Relaxed structures: R-3 Pd20Te7(01-12) on P-4m2 HgCdTe2(100) [zincblende (110)]

1 cell of Pd20Te7(01-12) on 3 of HgCdTe2(100), with [01-1-1] along [011]; the film is strained by +2.5% and −4.8% in the plane and +2.3% along its normal. The learned potential PET-MAD placed the film on the substrate, for up to three pairs of terminations. DFT then relaxed up to 6 Å on each side of the interface, with the rest of the substrate held and the rest of the film rigid, and the same atoms of each slab alone.

The interface (15 Cd, 15 Hg, 60 Pd and 51 Te atoms), relaxed in r2SCAN+rVV10:
141
Lattice="4.6089 6.5552 0 -9.2178 6.5552 0 0 0 50.4" pbc="T T F"
Te 0.003 1.511 6.859
Te -4.606 8.066 6.859
Te 0.003 8.066 6.859
Cd -2.301 2.846 7.68
Cd -6.91 9.401 7.68
Cd -2.301 9.401 7.68
Hg 0.003 0.12 9.282
Hg -4.606 6.675 9.282
Hg 0.003 6.675 9.282
Te -6.912 4.975 9.45
Te -2.304 4.975 9.45
Te 2.305 4.975 9.45
Te 0 1.646 11.704
Cd -2.304 3.278 11.704
Cd 2.305 3.278 11.704
Te -4.609 8.201 11.704
Te 0 8.201 11.704
Cd -2.304 9.833 11.704
Hg 0 0 14.009
Te -2.304 4.909 14.009
Te 2.304 4.909 14.009
Hg -4.609 6.555 14.009
Hg 0 6.555 14.009
Te -2.304 11.464 14.009
Te 0 1.646 16.313
Cd -2.304 3.278 16.313
Cd 2.305 3.278 16.313
Te -4.609 8.201 16.313
Te 0 8.201 16.313
Cd -2.304 9.833 16.313
Hg 0 0 18.618
Te -2.304 4.909 18.618
Te 2.304 4.909 18.618
Hg -4.609 6.555 18.618
Hg 0 6.555 18.618
Te -2.304 11.464 18.618
Te 0 1.646 20.922
Cd -2.304 3.278 20.922
Cd 2.305 3.278 20.922
Te -4.609 8.201 20.922
Te 0 8.201 20.922
Cd -2.304 9.833 20.922
Hg 0 0 23.227
Te -2.304 4.909 23.227
Te 2.304 4.909 23.227
Hg -4.609 6.555 23.227
Hg 0 6.555 23.227
Te -2.304 11.464 23.227
Cd -2.349 9.46 25.195
Te 0.081 1.864 25.377
Te 0.047 8.111 25.609
Cd -2.35 3.455 25.685
Te -4.682 7.987 25.678
Cd -6.701 9.95 25.662
Hg -4.163 5.269 27.039
Hg -1.213 5.864 27.268
Hg -8.917 6.557 27.337
Te 2.08 5.439 27.586
Te -2.308 10.619 28.012
Pd -4.912 10.895 28.679
Te -2.351 2.914 28.866
Pd -1.304 8.083 29.15
Te 1.244 2.068 29.501
Pd -4.8 4.109 29.611
Te -3.927 7.504 29.594
Pd -7.339 6.062 29.838
Pd 3.503 7.143 29.817
Pd -2.385 5.418 29.9
Pd 1.926 4.633 30.125
Te -0.021 6.283 30.638
Pd -2.98 9.89 30.563
Pd -0.572 3.476 30.899
Pd -5.773 8.88 30.896
Pd 1.183 8.594 31
Te -4.885 11.589 31.462
Pd -5.028 6.198 31.594
Pd 0.691 1.022 32.001
Pd -2.449 7.485 31.992
Te -0.878 9.973 32.205
Pd -2.973 4.434 32.444
Pd 2.152 6.419 32.408
Pd 1.678 3.579 32.717
Te -1.456 2.288 33.134
Pd -7.149 5.204 33.11
Pd -0.513 5.64 33.083
Pd -4.21 9.486 33.148
Te -6.285 7.755 33.468
Pd 0.553 8.398 33.75
Pd -5.016 12.366 34.184
Te -2.772 6.333 34.403
Pd -4.846 4.642 34.747
Pd 0.572 1.902 34.843
Te 1.545 5.203 34.769
Pd -1.934 8.872 34.814
Pd -1.835 3.882 35.225
Pd -6.11 9.735 35.289
Pd 2.466 7.604 35.589
Te -3.638 10.675 35.624
Pd -6.789 6.467 35.711
Pd -0.482 6.534 35.783
Pd -4.242 7.833 36.073
Te 0.419 9.193 36.459
Pd 0.462 3.995 36.85
Pd -3.291 5.29 37.137
Pd 3.007 5.361 37.213
Te -0.132 1.151 37.295
Pd -1.627 10.775 37.333
Pd -6.88 8.652 37.63
Pd -1.941 7.945 37.692
Pd -1.84 2.95 38.108
Pd -4.346 9.925 38.077
Te -5.32 6.622 38.152
Pd 1.066 7.191 38.17
Te -1.019 5.516 38.503
Pd -7.951 6.085 38.751
Pd -4.307 3.473 39.227
Te 2.533 4.042 39.416
Pd 0.518 2.241 39.819
Pd 3.263 6.684 39.833
Te -2.337 9.555 39.786
Pd -3.377 6.163 40.043
Pd -5.541 8.281 40.163
Pd -0.839 7.479 40.312
Pd -6.009 5.372 40.593
Pd -1.514 4.116 40.663
Pd -4.409 10.882 40.734
Pd 0.925 5.413 40.885
Te 1.63 8.479 40.923
Te -8.22 6.856 41.803
Pd -3.282 8.412 41.937
Pd 1.995 3.092 42.116
Pd -0.585 9.534 42.137
Pd -0.806 2.082 42.379
Pd -1.719 6.219 42.514
Te -4.145 5.36 42.592
Pd 3.285 5.683 42.587
Pd -5.776 7.341 42.712
Pd -2.725 11.133 42.909
Pd 0.841 7.162 42.958
Te 0.051 4.498 43.303
Te -4.946 9.809 43.521

The strained slab of R-3 Pd20Te7(01-12) alone (60 Pd and 21 Te atoms), relaxed in r2SCAN+rVV10:
81
Lattice="4.6089 6.5552 0 -9.2178 6.5552 0 0 0 28" pbc="T T F"
Pd -4.56 11.496 6.704
Te 1.206 1.977 7.04
Te -3.621 7.616 7.325
Pd -1.035 8.311 7.452
Pd -4.808 4.452 7.619
Pd 2.078 4.462 7.702
Pd 3.583 7.265 7.699
Pd -6.998 6.247 7.9
Pd -2.229 5.512 7.951
Te 0.303 6.239 8.105
Pd -5.702 8.813 8.443
Pd -2.946 10.029 8.368
Pd -3.094 2.324 8.507
Pd -0.379 3.468 8.652
Te -4.928 11.547 9.188
Pd -4.731 6.441 9.509
Pd 0.683 1.027 9.811
Te -0.771 9.941 9.834
Pd -2.251 7.674 9.931
Pd 2.178 6.48 10.026
Pd -2.979 4.444 10.295
Pd 1.869 3.591 10.402
Pd -0.433 5.619 10.632
Pd -7.074 5.197 10.745
Te -1.448 2.332 10.773
Pd -4.239 9.461 10.879
Te -6.303 7.767 11.193
Pd 0.542 8.339 11.429
Pd -5.031 12.355 11.885
Te -2.756 6.33 12.142
Pd -4.852 4.643 12.445
Pd 0.566 1.903 12.541
Te 1.539 5.204 12.467
Pd -1.94 8.873 12.512
Pd -1.841 3.883 12.923
Pd -6.116 9.736 12.987
Pd 2.46 7.605 13.286
Te -3.644 10.676 13.322
Pd -6.795 6.468 13.409
Pd -0.488 6.535 13.481
Pd -4.248 7.834 13.771
Te 0.413 9.194 14.157
Pd 0.456 3.996 14.549
Pd -3.297 5.292 14.835
Pd 3.001 5.362 14.911
Te -0.138 1.152 14.993
Pd -1.632 10.776 15.032
Pd -6.886 8.653 15.328
Pd -1.947 7.947 15.39
Pd -1.846 2.952 15.806
Pd -4.352 9.926 15.775
Te -5.326 6.623 15.851
Pd 1.061 7.192 15.868
Te -1.025 5.517 16.201
Pd -7.957 6.087 16.449
Pd -4.313 3.474 16.924
Te 2.527 4.043 17.114
Pd 0.512 2.243 17.517
Pd 3.257 6.685 17.531
Te -2.343 9.556 17.484
Pd -3.382 6.165 17.741
Pd -5.546 8.282 17.86
Pd -0.845 7.48 18.01
Pd -6.015 5.374 18.291
Pd -1.52 4.117 18.361
Pd -4.415 10.883 18.432
Pd 0.92 5.414 18.583
Te 1.624 8.48 18.621
Te -8.225 6.857 19.502
Pd -3.288 8.413 19.635
Pd 1.989 3.094 19.814
Pd -0.591 9.535 19.835
Pd -0.812 2.083 20.077
Pd -1.725 6.22 20.212
Te -4.151 5.362 20.29
Pd 3.279 5.684 20.285
Pd -5.782 7.342 20.41
Pd -2.731 11.134 20.607
Pd 0.835 7.164 20.656
Te 0.045 4.5 21.001
Te -4.952 9.81 21.22

The interface (15 Cd, 15 Hg, 60 Pd and 51 Te atoms), relaxed in r2SCAN+rVV10:
141
Lattice="4.6089 6.5552 0 -9.2178 6.5552 0 0 0 50.4" pbc="T T F"
Te -2.307 4.779 6.897
Te 2.302 4.779 6.897
Te -2.307 11.334 6.897
Hg -4.61 6.106 7.695
Hg -0.001 6.106 7.695
Hg -4.61 12.661 7.695
Cd -2.302 3.359 9.337
Cd 2.307 3.359 9.337
Cd -2.302 9.914 9.337
Te 0.002 1.704 9.439
Te -4.607 8.259 9.439
Te 0.002 8.259 9.439
Hg 0 0 11.719
Te -2.304 4.909 11.719
Te 2.304 4.909 11.719
Hg -4.609 6.555 11.719
Hg 0 6.555 11.719
Te -2.304 11.464 11.719
Te 0 1.646 14.024
Cd -2.304 3.278 14.024
Cd 2.305 3.278 14.024
Te -4.609 8.201 14.024
Te 0 8.201 14.024
Cd -2.304 9.833 14.024
Hg 0 0 16.328
Te -2.304 4.909 16.328
Te 2.304 4.909 16.328
Hg -4.609 6.555 16.328
Hg 0 6.555 16.328
Te -2.304 11.464 16.328
Te 0 1.646 18.632
Cd -2.304 3.278 18.632
Cd 2.305 3.278 18.632
Te -4.609 8.201 18.632
Te 0 8.201 18.632
Cd -2.304 9.833 18.632
Hg 0 0 20.937
Te -2.304 4.909 20.937
Te 2.304 4.909 20.937
Hg -4.609 6.555 20.937
Hg 0 6.555 20.937
Te -2.304 11.464 20.937
Te 0 1.646 23.241
Cd -2.304 3.278 23.241
Cd 2.305 3.278 23.241
Te -4.609 8.201 23.241
Te 0 8.201 23.241
Cd -2.304 9.833 23.241
Hg 0.188 6.239 25.275
Hg -8.838 6.508 25.454
Hg -4.164 6.636 25.536
Te -6.658 4.835 25.563
Te 2.583 4.802 25.637
Te -2.206 4.703 25.73
Cd -2.64 9.208 27.3
Te -0.069 8.138 27.483
Te -0.441 1.516 27.739
Te -5.23 8.158 27.736
Cd 0.744 3.965 27.754
Pd -5.814 10.768 28.276
Cd -3.615 4.345 28.511
Pd -0.428 5.948 29.213
Te -2.889 11.856 29.398
Pd -1.281 3.184 29.688
Te 2.206 6.265 29.7
Pd -5.115 6.443 29.746
Pd -3.776 9.296 29.847
Pd -8.259 7.771 30.03
Pd 0.804 8.513 30.006
Pd 1.32 3.972 30.535
Te -1.844 7.687 30.605
Pd -1.182 10.364 30.828
Pd -2.85 5.183 30.914
Pd -5.051 11.572 30.927
Te -6.065 8.809 31.437
Pd -1.406 1.111 31.703
Pd -6.943 6.24 31.998
Pd 0.699 6.268 32.086
Te -0.817 3.913 32.162
Pd -3.896 7.423 32.285
Pd -3.357 2.899 32.507
Pd -3.374 10.214 32.671
Te -4.817 5.003 33.025
Pd -1.205 8.183 33.043
Pd 0.841 2.08 33.052
Pd 2.552 4.327 33.138
Te -4.592 12.641 33.433
Pd -2.23 5.497 33.713
Pd -5.858 8.059 34.132
Te 1.099 7.535 34.397
Pd -1.432 2.66 34.721
Te -3.214 8.655 34.743
Pd 0.265 4.985 34.788
Pd -6.85 5.4 34.817
Pd -4.443 3.42 35.198
Pd -4.777 10.678 35.263
Te 1.969 3.183 35.598
Pd -4.135 6.253 35.562
Pd 0.511 0.835 35.685
Pd -1.187 7.323 35.757
Pd 2.573 6.024 36.047
Te -2.088 4.664 36.433
Pd -2.132 9.862 36.824
Pd 1.622 8.567 37.111
Pd -4.676 8.496 37.187
Pd -0.043 3.082 37.307
Te -6.146 6.151 37.269
Pd -4.007 11.761 37.604
Pd 0.272 5.912 37.666
Pd 2.677 3.933 38.05
Pd -4.438 4.351 38.081
Pd -2.736 6.667 38.144
Te 3.651 7.235 38.126
Te -0.65 8.342 38.477
Pd -7.545 7.772 38.725
Pd -1.971 3.829 39.2
Te -4.202 9.815 39.39
Te 0.668 4.303 39.76
Pd -6.796 5.061 39.793
Pd -4.933 7.173 39.807
Pd 1.707 7.694 40.017
Pd 3.871 5.576 40.136
Pd -0.83 6.378 40.285
Pd -0.269 1.93 40.567
Pd -0.156 9.741 40.637
Pd -6.478 9.53 40.708
Te -3.299 5.379 40.897
Pd -2.595 8.444 40.859
Te -7.276 7.001 41.777
Pd 1.613 5.446 41.911
Pd -1.084 4.323 42.111
Pd -3.664 10.765 42.09
Pd -5.472 5.22 42.353
Pd 0.05 7.638 42.488
Te -2.133 1.942 42.565
Pd -4.954 8.174 42.56
Pd 4.107 6.517 42.686
Pd 1.056 2.725 42.883
Pd -2.51 6.695 42.932
Te -1.72 9.359 43.277
Te -5.941 10.604 43.495

The interface (15 Cd, 15 Hg, 60 Pd and 51 Te atoms), relaxed in r2SCAN+rVV10:
141
Lattice="4.6089 6.5552 0 -9.2178 6.5552 0 0 0 50.4" pbc="T T F"
Te -2.307 4.779 6.872
Te 2.302 4.779 6.872
Te -2.307 11.334 6.872
Hg -4.61 6.106 7.67
Hg -0.001 6.106 7.67
Hg -4.61 12.661 7.67
Cd -2.302 3.359 9.312
Cd 2.307 3.359 9.312
Cd -2.302 9.914 9.312
Te 0.002 1.704 9.414
Te -4.607 8.259 9.414
Te 0.002 8.259 9.414
Hg 0 0 11.694
Te -2.304 4.909 11.694
Te 2.304 4.909 11.694
Hg -4.609 6.555 11.694
Hg 0 6.555 11.694
Te -2.304 11.464 11.694
Te 0 1.646 13.998
Cd -2.304 3.278 13.998
Cd 2.305 3.278 13.998
Te -4.609 8.201 13.998
Te 0 8.201 13.998
Cd -2.304 9.833 13.998
Hg 0 0 16.303
Te -2.304 4.909 16.303
Te 2.304 4.909 16.303
Hg -4.609 6.555 16.303
Hg 0 6.555 16.303
Te -2.304 11.464 16.303
Te 0 1.646 18.607
Cd -2.304 3.278 18.607
Cd 2.305 3.278 18.607
Te -4.609 8.201 18.607
Te 0 8.201 18.607
Cd -2.304 9.833 18.607
Hg 0 0 20.912
Te -2.304 4.909 20.912
Te 2.304 4.909 20.912
Hg -4.609 6.555 20.912
Hg 0 6.555 20.912
Te -2.304 11.464 20.912
Te 0 1.646 23.216
Cd -2.304 3.278 23.216
Cd 2.305 3.278 23.216
Te -4.609 8.201 23.216
Te 0 8.201 23.216
Cd -2.304 9.833 23.216
Hg -4.454 12.854 25.245
Hg -4.653 6.213 25.254
Te 2.282 4.923 25.492
Te -2.236 4.795 25.572
Hg -0.073 6.568 25.562
Te -2.297 11.2 25.73
Cd -6.824 9.366 27.356
Te -4.362 8.112 27.452
Te 0.003 1.406 27.687
Te -0.046 8.478 27.686
Cd -2.184 3.183 27.962
Cd -3.323 10.79 28.555
Pd -4.773 5.764 29.141
Te 1.977 5.207 29.436
Te -2.117 6.114 29.556
Pd 4.362 6.366 29.78
Pd -1.043 9.637 29.789
Pd 1.239 2.596 29.945
Pd 1.213 7.697 29.964
Pd -3.543 8.328 30.008
Pd -3.019 3.873 30.521
Te -6.07 7.485 30.601
Pd -5.469 10.252 30.827
Pd -0.218 4.828 30.863
Pd -2.585 11.65 30.944
Te -1.142 2.148 31.373
Pd -1.134 7.443 31.627
Pd 2.561 6.148 31.975
Pd -3.656 6.157 32.045
Te -5.128 3.811 32.222
Pd -8.191 7.33 32.302
Pd -3.019 9.32 32.47
Pd 1.5 3.586 32.652
Pd -5.516 8.148 33.022
Pd 1.115 8.482 32.954
Te -4.522 11.444 32.998
Pd -1.791 4.203 33.123
Te 0.289 5.97 33.417
Pd -6.554 5.418 33.716
Pd -0.989 1.408 34.1
Te -3.229 7.433 34.363
Te -7.539 8.562 34.719
Pd -1.148 9.122 34.697
Pd -4.06 4.892 34.764
Pd 2.651 5.307 34.793
Pd 0.116 4.03 35.239
Pd -4.159 9.882 35.175
Pd -8.46 6.16 35.539
Te -2.356 3.09 35.574
Pd -5.512 7.23 35.733
Pd 0.795 7.297 35.661
Pd -1.752 5.931 36.023
Te -6.413 4.571 36.409
Pd -6.456 9.769 36.801
Pd -2.703 8.474 37.087
Pd 0.217 1.848 37.163
Te 3.356 6.058 37.245
Pd 0.241 9.544 37.284
Pd 0.886 5.113 37.58
Pd -4.053 5.819 37.642
Pd -1.648 3.84 38.027
Pd -7.06 6.574 38.12
Te -0.674 7.142 38.103
Pd -4.154 10.814 38.058
Te -4.98 8.253 38.456
Pd 1.976 7.69 38.762
Pd -1.669 10.285 39.153
Te 0.765 3.15 39.378
Pd 2.71 4.988 39.739
Pd -0.027 0.585 39.83
Te -3.648 4.23 39.768
Pd -2.661 7.603 39.971
Pd -0.416 5.507 40.113
Pd -5.183 6.29 40.266
Pd -0.026 8.395 40.548
Pd -4.519 9.663 40.597
Pd -1.51 2.972 40.714
Te -3.027 11.847 40.795
Pd -6.908 8.338 41.018
Te 2.188 7.008 41.629
Pd -2.697 5.399 41.914
Pd 1.254 4.117 42.065
Pd -5.422 4.179 42.08
Pd -5.264 11.844 42.283
Pd -4.41 7.542 42.503
Te -1.88 8.228 42.515
Pd -0.077 1.559 42.601
Pd -0.129 6.377 42.7
Pd -3.247 2.67 42.838
Pd -6.994 6.414 42.966
Pd -3.378 10.208 43.196
Te -6.016 9.377 43.384
Te -1.022 3.96 43.512

The strained slab of R-3 Pd20Te7(01-12) alone (60 Pd and 21 Te atoms), relaxed in r2SCAN+rVV10:
81
Lattice="4.6089 6.5552 0 -9.2178 6.5552 0 0 0 28" pbc="T T F"
Te 1.987 5.187 6.86
Te -2.306 6.255 7.203
Pd -4.908 5.451 7.316
Pd -1.188 9.271 7.396
Pd 4.148 6.517 7.591
Pd 1.096 2.732 7.668
Pd 1.202 7.596 7.844
Te -6.315 7.497 7.94
Pd -3.794 8.269 7.85
Pd -2.917 3.826 8.189
Pd -0.211 5.043 8.347
Pd -2.915 11.444 8.299
Pd -5.631 10.285 8.509
Te -1.152 2.122 8.902
Pd -1.213 7.392 9.389
Te -5.203 3.846 9.565
Pd 2.483 6.069 9.709
Pd -3.67 6.094 9.801
Pd -8.149 7.254 9.858
Pd -2.989 9.36 10.164
Pd 1.357 3.57 10.292
Pd -5.535 8.127 10.473
Pd 1.047 8.613 10.612
Te -4.533 11.431 10.62
Pd -1.731 4.25 10.719
Te 0.273 5.986 11.062
Pd -6.511 5.396 11.259
Pd -0.966 1.432 11.598
Te -3.231 7.426 12.002
Te -7.532 8.53 12.314
Pd -1.14 9.091 12.293
Pd -4.052 4.861 12.36
Pd 2.659 5.276 12.389
Pd 0.123 3.998 12.834
Pd -4.152 9.851 12.77
Pd -8.452 6.129 13.134
Te -2.349 3.058 13.17
Pd -5.504 7.199 13.328
Pd 0.803 7.266 13.257
Pd -1.744 5.9 13.618
Te -1.797 11.095 14.004
Pd -6.449 9.738 14.396
Pd -2.696 8.443 14.683
Pd 0.224 1.817 14.759
Te 3.363 6.027 14.84
Pd 0.249 9.513 14.879
Pd 0.893 5.081 15.175
Pd -4.045 5.787 15.238
Pd -1.64 3.808 15.622
Pd -7.053 6.542 15.716
Te -0.666 7.111 15.698
Pd -4.146 10.782 15.653
Te -4.973 8.221 16.051
Pd 1.983 7.659 16.358
Pd -1.662 10.254 16.749
Te 0.772 3.119 16.973
Pd 2.718 4.957 17.335
Pd -0.019 0.553 17.426
Te -3.64 4.199 17.364
Pd -2.654 7.571 17.566
Pd -0.408 5.476 17.708
Pd -5.176 6.258 17.861
Pd -0.019 8.364 18.144
Pd -4.512 9.632 18.192
Pd -1.503 2.94 18.31
Te -3.02 11.816 18.39
Pd -6.901 8.307 18.614
Te 2.195 6.976 19.225
Pd -2.69 5.367 19.51
Pd -5.415 4.147 19.676
Pd 1.261 4.086 19.66
Pd -5.257 11.812 19.878
Pd -4.402 7.51 20.099
Te -1.872 8.196 20.111
Pd -0.07 1.528 20.197
Pd -0.122 6.345 20.295
Pd -3.239 2.638 20.433
Pd -6.986 6.382 20.561
Pd -3.37 10.177 20.792
Te -6.009 9.345 20.979
Te -1.014 3.929 21.107
